Relaxed structures: amorphous Y67La33 oxide

A learned potential made each cell by melting and quenching, and DFT then relaxed it at 0 K.

A cell of the glass, with its volume free (La13O60Y27), relaxed in r2SCAN+rVV10:
100
Lattice="11.6028 0 0 0 11.6028 0 0 0 11.6028" pbc="T T T"
O 8.82 1.411 0.039
La 7.606 3.358 0.111
O 7.979 9.869 0.343
O 3.241 2.072 0.703
O 1.307 4.877 0.714
La 1.115 11.271 0.739
La 10.139 8.753 0.798
O 0.495 1.813 0.927
O 5.998 1.585 1.042
O 9.786 4.023 1.185
La 5.29 6.226 1.309
O 10.749 6.642 1.38
O 2.874 7.183 1.483
Y 7.638 0.15 1.558
O 10.335 11.162 1.579
Y 10.236 1.91 1.895
Y 2.835 3.757 1.876
O 7.268 5.066 1.855
O 5.719 10.398 1.981
O 0.645 8.865 2.457
La 4.474 0.783 2.578
Y 0.964 6.671 2.586
O 2.46 11.187 2.595
Y 9.288 5.655 2.693
Y 3.051 9.013 2.799
O 8.197 2.118 2.908
O 4.626 4.357 2.886
O 5.095 7.807 3.075
O 8.932 8.008 3.128
Y 6.949 9.009 3.352
Y 6.7 3.775 3.54
O 8.03 10.883 3.522
O 2.409 2.519 3.726
La 10.387 10.19 3.769
O 11.096 1.2 3.945
O 11.224 5.462 4.009
O 5.772 1.891 4.331
O 2.392 7.289 4.361
Y 1.774 0.254 4.627
O 8.384 4.969 4.68
O 3.225 9.925 4.804
La 0.342 3.17 5.026
La 8.032 0.969 5.133
La 4.603 7.008 5.125
Y 4.059 3.065 5.292
O 0.467 10.215 5.344
O 5.531 4.843 5.38
O 6.289 8.772 5.455
O 3.52 0.852 5.798
Y 10.187 6.197 5.881
O 9.358 10.69 5.88
Y 1.724 8.624 6.114
O 2.179 3.708 6.338
Y 4.646 10.523 6.366
O 0.762 1.257 6.58
O 6.697 11.31 6.732
O 10.707 4.337 6.814
La 7.264 4.786 6.809
O 0.227 7.161 6.979
O 3.805 8.494 7.021
Y 7.923 9.264 7
O 7.804 2.501 7.1
O 8.555 6.942 7.221
Y 11.067 11.127 7.232
O 4.755 2.821 7.453
Y 2.619 1.64 7.768
O 1.136 9.746 8.009
Y 6.176 1.333 8.147
La 1.281 5.088 8.063
O 9.696 9.64 8.417
O 4.092 11.559 8.384
O 6.104 5.813 8.521
O 9.95 0.848 8.62
La 9.727 3.04 8.564
Y 4.824 7.621 8.713
O 3.281 6.049 8.836
O 6.741 8.826 8.828
Y 11.315 8.286 9.065
O 2.67 3.322 9.19
Y 4.602 4.295 9.27
Y 7.849 6.911 9.608
Y 2.596 10.29 9.597
O 11.532 3.815 9.712
O 1.813 0.75 9.918
O 6.03 2.726 9.941
O 0.68 6.496 9.924
O 8.698 4.746 10.005
La 8.767 11.116 10.06
O 6.453 11.522 10.123
O 3.716 8.467 10.315
O 9.756 7.436 10.494
Y 1.421 2.726 10.848
O 0.403 9.547 10.817
Y 4.653 1.173 10.901
Y 2.544 6.544 11.006
Y 10.736 5.36 11.178
O 6.309 7.393 11.166
Y 5.762 9.617 11.233
O 4.086 4.933 11.417
O 3.819 10.863 11.49

A cell of the glass, with its volume free (La13O60Y27), relaxed in r2SCAN+rVV10:
100
Lattice="11.6132 0 0 0 11.6132 0 0 0 11.6132" pbc="T T T"
O 1.287 3.187 0.062
O 3.806 8.667 0.066
O 1.159 9.019 0.108
O 3.16 5.695 0.284
Y 2.71 1.457 0.357
La 11.505 11.107 0.63
O 6.211 6.041 0.686
O 9.68 4.118 0.768
La 8.233 1.817 1.048
La 5.092 4.03 1.235
Y 5.296 9.869 1.192
O 0.511 6.439 1.416
Y 2.657 7.615 1.537
Y 1.666 4.513 1.849
O 8.825 7.385 1.79
O 3.197 2.99 2.138
O 7.53 10.046 2.106
O 1.883 0.356 2.151
Y 10.207 5.589 2.38
O 6.013 1.894 2.478
O 5.049 7.987 2.45
Y 6.856 6.645 2.749
O 10.699 10.563 2.801
O 2.71 6.088 3.248
O 4.836 10.782 3.189
O 8.58 1.347 3.304
O 2.244 8.852 3.292
O 5.612 4.877 3.516
La 3.866 1.388 3.646
O 0.244 4.505 3.61
O 8.419 5.051 3.57
Y 9.345 8.998 3.573
Y 6.891 11.501 3.594
O 10.371 7.093 4.085
La 1.322 10.726 4.057
La 7.216 3.179 4.389
La 4.514 8.691 4.519
La 0.977 7.253 4.554
O 7.548 7.73 4.682
Y 3.851 5.189 4.781
La 10.073 0.5 5.052
O 3.045 3.241 5.207
O 8.234 10.519 5.164
O 5.657 1.48 5.327
O 11.269 9.541 5.26
Y 8.983 6.059 5.505
Y 0.796 3.835 5.638
O 2.865 0.31 5.658
O 8.452 1.819 5.941
O 0.136 1.801 5.976
O 2.585 8.742 6.034
O 1.909 5.79 6.125
O 5.631 9.948 6.149
O 4.717 6.616 6.238
O 7.581 4.625 6.481
O 10.553 4.78 6.606
Y 7.573 8.931 6.587
Y 6.896 0.465 6.864
Y 3.814 2.125 6.936
O 9.394 7.598 7.141
Y 3.548 10.442 7.122
O 10.367 11.421 7.526
Y 9.118 3.149 7.574
Y 2.837 7.19 7.632
La 11.225 9.373 7.608
Y 5.839 5.365 7.725
O 5.156 3.368 8.03
O 4.938 0.381 8.125
Y 0.667 1.064 8.067
O 2.121 2.749 8.202
O 1.643 10.643 8.237
O 7.601 10.372 8.266
O 7.712 1.706 8.509
Y 10.598 6.053 8.456
O 0.828 7.59 8.69
O 10.596 2.087 8.916
O 4.075 9.02 8.858
O 3.846 5.877 9.043
O 9.354 4.482 9.315
O 6.648 6.37 9.391
Y 9.182 0.279 9.496
Y 5.861 10.359 9.623
La 5.823 1.993 9.895
Y 2.563 4.263 9.932
O 0.479 5.136 9.896
Y 2.566 10.038 10.33
O 9.848 7.119 10.443
O 10.165 10.14 10.452
O 1.413 0.316 10.68
Y 10.915 3.29 10.728
Y 4.935 7.032 10.684
O 7.292 0.119 10.868
Y 0.312 7.161 10.948
O 4.015 2.944 10.961
La 8.108 5.443 11.002
O 6.399 8.836 11.058
O 4.307 11.347 11.162
O 10.065 1.25 11.461
O 6.927 3.339 11.458
La 8.587 8.965 11.592

A cell of the glass, with its volume free (La13O60Y27), relaxed in r2SCAN+rVV10:
100
Lattice="11.5872 0 0 0 11.5872 0 0 0 11.5872" pbc="T T T"
Y 9.381 1.373 0.229
Y 0.738 3.317 0.353
Y 6.96 3.704 0.417
Y 11.452 6.662 0.44
O 3.481 11.25 0.802
O 9.726 8.219 0.894
La 4.891 9.24 0.958
O 3.602 6.551 1.243
La 1.439 9.961 1.167
O 8.266 5.301 1.353
O 9.759 11.142 1.375
O 10.878 2.198 1.742
O 8.233 2.525 1.748
Y 4.016 4.338 1.687
O 4.828 1.955 1.758
O 2.268 2.973 1.844
O 11.536 4.881 1.802
Y 8.28 9.641 1.934
O 0.741 7.905 2.245
O 6.67 7.962 2.334
O 5.993 4.36 2.49
Y 9.631 3.959 2.625
O 1.139 11.547 2.714
O 3.49 9.084 2.756
Y 3.033 1.008 2.899
Y 10.687 0.5 3.195
O 6.694 10.842 3.157
La 6.637 2.018 3.287
Y 2.553 7.137 3.298
Y 7.245 6.008 3.356
Y 1.141 4.085 3.589
O 9.433 6.19 3.638
O 3.184 5.027 3.665
Y 10.785 7.869 3.842
O 9.37 9.755 4.033
La 5.485 8.976 4.295
O 8.769 1.185 4.35
O 2.316 2.469 4.515
O 10.887 3.256 4.548
O 8.047 4.053 4.518
O 0.558 6.132 4.601
O 3.365 11.525 4.97
Y 7.84 10.995 5.08
O 6.706 7.243 5.212
O 3.636 7.83 5.199
O 0.671 8.896 5.326
O 11.366 0.207 5.429
O 5.583 2.311 5.368
Y 3.801 3.853 5.545
La 10 5.165 5.679
Y 2.573 9.673 5.846
Y 1.674 1.164 6.133
Y 10.024 1.798 6.174
O 9.945 7.58 6.151
O 6.027 10.269 6.286
Y 7.082 3.632 6.469
O 2.515 5.314 6.651
La 10.443 9.883 6.66
O 5.364 4.895 6.765
La 0.792 6.983 6.922
O 8.756 0.09 6.96
La 4.779 0.75 7.071
Y 4.23 6.757 7.125
Y 7.826 7.38 7.095
O 3.156 2.503 7.207
O 8.325 5.35 7.402
O 0.245 2.014 7.574
O 2.413 11.135 7.621
O 8.855 2.801 7.728
O 2.669 8.248 7.698
O 11.318 5.046 7.831
O 6.114 2.588 8.219
O 6.022 7.224 8.428
O 0.045 9.147 8.408
La 1.821 3.999 8.566
O 8.489 8.981 8.574
Y 7.775 1.172 8.864
Y 5.627 4.608 9.092
O 3.672 5.595 9.077
O 5.58 0.07 9.232
Y 9.595 4.532 9.169
La 6.192 9.439 9.21
Y 2.058 9.625 9.293
Y 0.16 1.098 9.513
O 9.667 0.181 9.855
O 7.494 4.902 10.21
O 1.973 2.17 10.327
La 10.171 9.494 10.263
O 9.964 6.402 10.375
O 4 8.794 10.437
O 10.637 2.831 10.465
O 0.701 10.852 10.61
Y 2.942 6.726 10.778
O 7.446 1.874 10.865
O 1.329 5.192 10.878
O 1.203 8.122 10.944
La 4.255 1.433 11.051
O 4.87 3.83 11.134
La 8.004 6.933 11.38
O 7.098 9.351 11.438

A cell of the glass, with its volume free (La14O60Y26), relaxed in r2SCAN+rVV10:
100
Lattice="11.754 0 0 0 11.754 0 0 0 11.754" pbc="T T T"
Y 5.278 6.369 0.117
Y 0.932 6.464 0.13
Y 8.421 5.152 0.3
O 11.217 9.563 0.345
Y 3.212 3.232 0.365
O 1.406 4.412 0.424
Y 9.512 10.9 0.52
O 11.069 0.934 0.569
O 8.028 0.763 0.685
O 9.74 3.375 0.842
O 3.016 7.172 0.828
O 3.152 10.255 0.9
La 6.137 10.598 0.869
O 2.474 1.154 1.341
O 5.457 8.453 1.28
O 8.238 9.313 1.264
La 6.482 2.629 1.437
O 6.364 5.09 1.563
Y 10.078 7.894 1.574
La 0.931 11.129 1.858
O 0.114 6.814 1.962
O 8.867 6.156 2.181
Y 9.737 1.685 2.295
O 4.314 3.104 2.28
Y 3.593 8.607 2.59
O 10.15 11.313 2.657
O 5.685 11.63 2.798
La 7.198 7.573 3.142
O 7.963 2.55 3.34
O 1.511 9.255 3.278
La 3.643 1.135 3.46
La 4.332 4.883 3.746
O 10.926 2.627 3.787
O 5.009 7.185 3.821
O 10.119 8.349 3.787
O 1.537 0.271 3.887
La 9.468 4.589 3.864
Y 0.596 7.356 3.929
O 2.491 6.334 4.455
O 3.919 9.868 4.516
Y 9.503 10.411 4.458
O 7.547 9.274 4.645
O 2.901 3.162 4.94
O 11.105 5.726 4.974
O 8.079 6.195 5.013
Y 5.962 10.722 5.051
Y 0.28 1.467 5.218
Y 7.313 2.076 5.339
O 5.746 3.883 5.303
Y 1.517 10.279 5.375
O 5.28 1.03 5.552
O 8.055 0.026 5.721
O 11.14 11.288 5.67
O 0.284 8.401 5.861
La 4.109 7.851 5.958
La 1.447 4.81 6.112
La 9.864 7.334 6.108
O 8.622 3.549 6.287
O 2.175 0.507 6.667
Y 4.236 2.614 6.66
Y 7.017 5.18 6.722
O 0.04 2.924 6.86
O 2.586 9.329 7.121
O 5.414 9.85 7.12
O 2.787 6.405 7.314
O 5.627 6.773 7.493
O 11.527 5.832 7.707
Y 10.19 4.104 7.819
O 2.712 3.736 7.878
O 8.761 5.933 7.908
O 5.626 3.86 8.019
La 1.039 7.769 7.992
Y 3.679 11.038 7.968
La 8.604 11.115 8.095
La 1.461 1.871 8.5
O 10.596 8.991 8.477
O 4.093 1.323 8.718
Y 4.149 5.381 8.728
Y 5.816 8.572 8.89
O 7.611 1.246 9.008
O 7.768 9.329 9.186
La 9.114 7.443 9.646
O 1.867 11.065 9.646
Y 5.816 2.461 9.703
O 10.696 2.958 9.688
O 4.365 7.277 9.99
Y 11.693 10.107 10.016
O 4.599 10.209 10.026
O 9.888 11.466 10.064
O 1.193 8.141 10.335
Y 8.97 1.831 10.627
O 1.924 2.098 10.704
O 4.484 4.436 10.777
O 7.226 6.639 10.84
Y 3.153 8.784 11.005
Y 3.258 0.288 11.132
O 7.403 3.32 11.055
O 10.248 6.489 11.42
O 5.003 1.518 11.598
Y 0.002 2.885 11.634

A cell of the glass, with its volume free (La13O60Y27), relaxed in r2SCAN+rVV10:
100
Lattice="11.6309 0 0 0 11.6309 0 0 0 11.6309" pbc="T T T"
O 10.583 8.328 0.191
O 2.619 1.679 0.39
O 9.819 5.701 0.357
O 5.76 11.302 0.628
Y 0.796 9.447 0.761
O 8.751 10.929 0.843
O 2.46 8.085 0.984
O 9.244 2.166 1.148
O 5.317 2.546 1.088
O 2.59 4.431 1.177
O 0.024 0.024 1.297
O 5.693 5.364 1.489
O 2.596 10.786 1.637
La 0.876 2.884 1.692
O 5.539 8.809 1.74
Y 4.187 0.727 1.763
La 7.42 3.746 1.806
La 9.753 7.136 2.197
Y 6.97 10.425 2.323
La 1.735 6.336 2.372
Y 9.807 0.451 2.536
Y 4.276 3.964 2.61
Y 3.595 9.089 2.568
O 0.177 8.204 2.725
O 11.391 5.077 2.784
Y 6.208 7.051 2.924
O 2.828 1.814 3.208
O 7.973 5.564 3.188
Y 1.334 0.007 3.289
O 3.921 6.999 3.306
O 7.906 8.652 3.329
O 5.242 11.36 3.53
O 11.354 1.81 3.633
O 6.14 3.2 3.73
O 8.09 0.085 3.868
O 2.638 4.422 3.976
O 10.975 10.739 4.115
O 2.327 9.838 4.257
Y 0.41 8.715 4.935
Y 6.343 1.048 5.041
O 1.309 6.676 4.979
Y 7.145 4.727 5.132
La 11.247 5.022 5.052
Y 3.493 6.048 5.244
O 5.775 6.385 5.213
Y 2.555 2.644 5.338
Y 8.619 9.725 5.314
O 10.15 7.834 5.521
O 1.554 0.65 5.594
Y 11.026 0.806 5.643
Y 3.067 10.677 6.084
O 9.1 5.012 6.18
O 6.716 3.03 6.417
O 3.839 4.02 6.43
O 0.915 3.674 6.485
O 7.232 11.288 6.518
O 4.433 0.92 6.551
O 7.63 8.428 6.739
O 10.112 10.735 6.771
O 9.847 2.009 7.044
O 1.475 9.504 7.083
O 4.61 9.502 7.109
O 3.554 6.852 7.258
Y 9.097 7.014 7.311
Y 5.741 7.521 7.335
Y 4.998 2.718 7.878
Y 8.733 0.323 8.085
La 8.289 3.63 8.103
La 2.522 5.013 8.188
Y 5.596 11.154 8.192
O 7.298 5.995 8.264
Y 11.416 9.992 8.477
O 6.907 1.561 8.554
La 0.051 2.749 8.6
O 0.344 0.542 9.029
O 10.094 8.097 8.987
La 2.856 8.443 8.968
O 2.394 2.806 9.084
O 4.722 4.553 9.223
O 10.288 4.793 9.208
O 1.434 6.536 9.567
O 5.093 7.714 9.573
O 4.044 10.353 9.735
O 9.785 10.846 9.674
O 4.7 1.452 9.804
O 9.291 1.947 9.76
O 7.009 10.521 9.778
La 2.47 0.392 10.154
O 1.169 9.794 10.237
Y 11.038 6.664 10.311
La 6.413 5.98 10.492
Y 8.848 9.3 10.807
La 6.869 1.264 10.91
O 7.435 3.814 10.912
La 3.79 3.425 11.023
Y 10.544 0.673 11.069
Y 9.668 3.75 11.15
Y 5.55 9.361 11.08
O 11.615 2.695 11.159
O 7.301 7.941 11.433

A cell of the glass, with its volume free (La13O60Y27), relaxed in r2SCAN+rVV10:
100
Lattice="11.7439 0 0 0 11.7439 0 0 0 11.7439" pbc="T T T"
O 0.924 11.461 0.034
O 0.958 8.494 0.096
O 9.713 9.797 0.229
O 9.349 1.726 0.348
O 9.914 5.265 0.706
La 8.957 7.563 0.7
La 4.361 2.536 0.968
Y 2.548 7.164 1.074
Y 8.483 11.533 1.121
O 6.093 4.282 1.155
La 11.627 1.455 1.299
Y 0.32 4.722 1.271
Y 11.566 9.832 1.312
O 6.797 7.067 1.381
O 3.302 9.278 1.625
La 8.424 3.403 1.718
O 2.59 3.883 1.712
O 4.122 0.57 2.109
O 7.184 1.422 2.114
Y 5.289 8.581 2.326
O 7.177 10.127 2.432
O 10.316 11.491 2.392
O 4.178 6.579 2.458
O 10.844 3.312 2.59
O 1.238 6.197 2.73
O 10.082 8.288 2.892
Y 6.168 5.602 2.951
Y 5.932 0.103 3.248
O 0.946 9.661 3.165
Y 2.748 11.018 3.24
O 0.998 1.028 3.367
Y 3.05 4.686 3.739
O 7.824 4.347 3.897
O 6.655 7.485 3.918
O 4.665 10.073 3.863
Y 0.149 7.641 3.953
Y 8.169 8.993 4.077
O 3.899 2.672 4.44
Y 11.726 2.791 4.479
La 11.349 11.088 4.568
O 4.967 5.206 4.796
O 1.546 4.045 5.282
O 6.275 0.479 5.369
La 5.953 2.99 5.44
O 10.982 6.371 5.503
O 9.384 10.175 5.519
O 2.795 11.341 5.558
Y 8.926 5.108 5.681
O 0.365 9.054 5.742
O 6.71 9.357 5.766
O 0.066 1.141 5.994
O 10.494 3.647 6.119
La 5.86 7.09 6.098
Y 4.82 10.379 6.06
La 2.579 1.883 6.312
O 8.282 7.04 6.555
O 7.174 4.426 6.828
Y 7.763 11.076 6.812
La 10.282 8.261 6.91
Y 0.425 5.037 7.044
O 3.953 8.515 6.985
La 1.816 9.915 7.436
O 4.637 2.752 7.453
Y 10.549 1.989 7.631
O 8.603 1.031 7.78
O 5.829 10.984 8.015
O 0.994 3 8.255
O 10.774 6.063 8.385
O 8.455 9.469 8.439
O 2.432 0.24 8.492
O 1.894 6.067 8.455
O 5.916 6.696 8.45
O 11.514 9.257 8.627
Y 6.156 4.233 8.752
Y 3.772 7.187 8.941
Y 8.065 7.183 8.921
La 4.709 1.033 9.196
O 9.664 3.249 9.166
O 10.841 0.527 9.411
O 2.35 8.787 9.377
Y 9.976 10.294 9.844
Y 1.081 1.239 9.938
Y 0.479 7.494 9.874
Y 6.56 9.979 9.874
Y 8.462 1.657 9.959
O 6.428 2.421 9.962
O 4.445 5 9.99
La 2.261 4.226 10.058
O 7.745 5.313 10.119
Y 10.003 4.986 10.235
O 9.928 7.414 10.368
O 8.026 11.34 10.641
O 3.136 2.039 10.729
O 7.123 8.059 10.683
O 4.927 11.005 10.783
O 4.109 7.557 11.188
O 1.196 5.876 11.342
Y 5.903 6.193 11.336
La 2.914 10.09 11.255
O 0.418 3.108 11.354
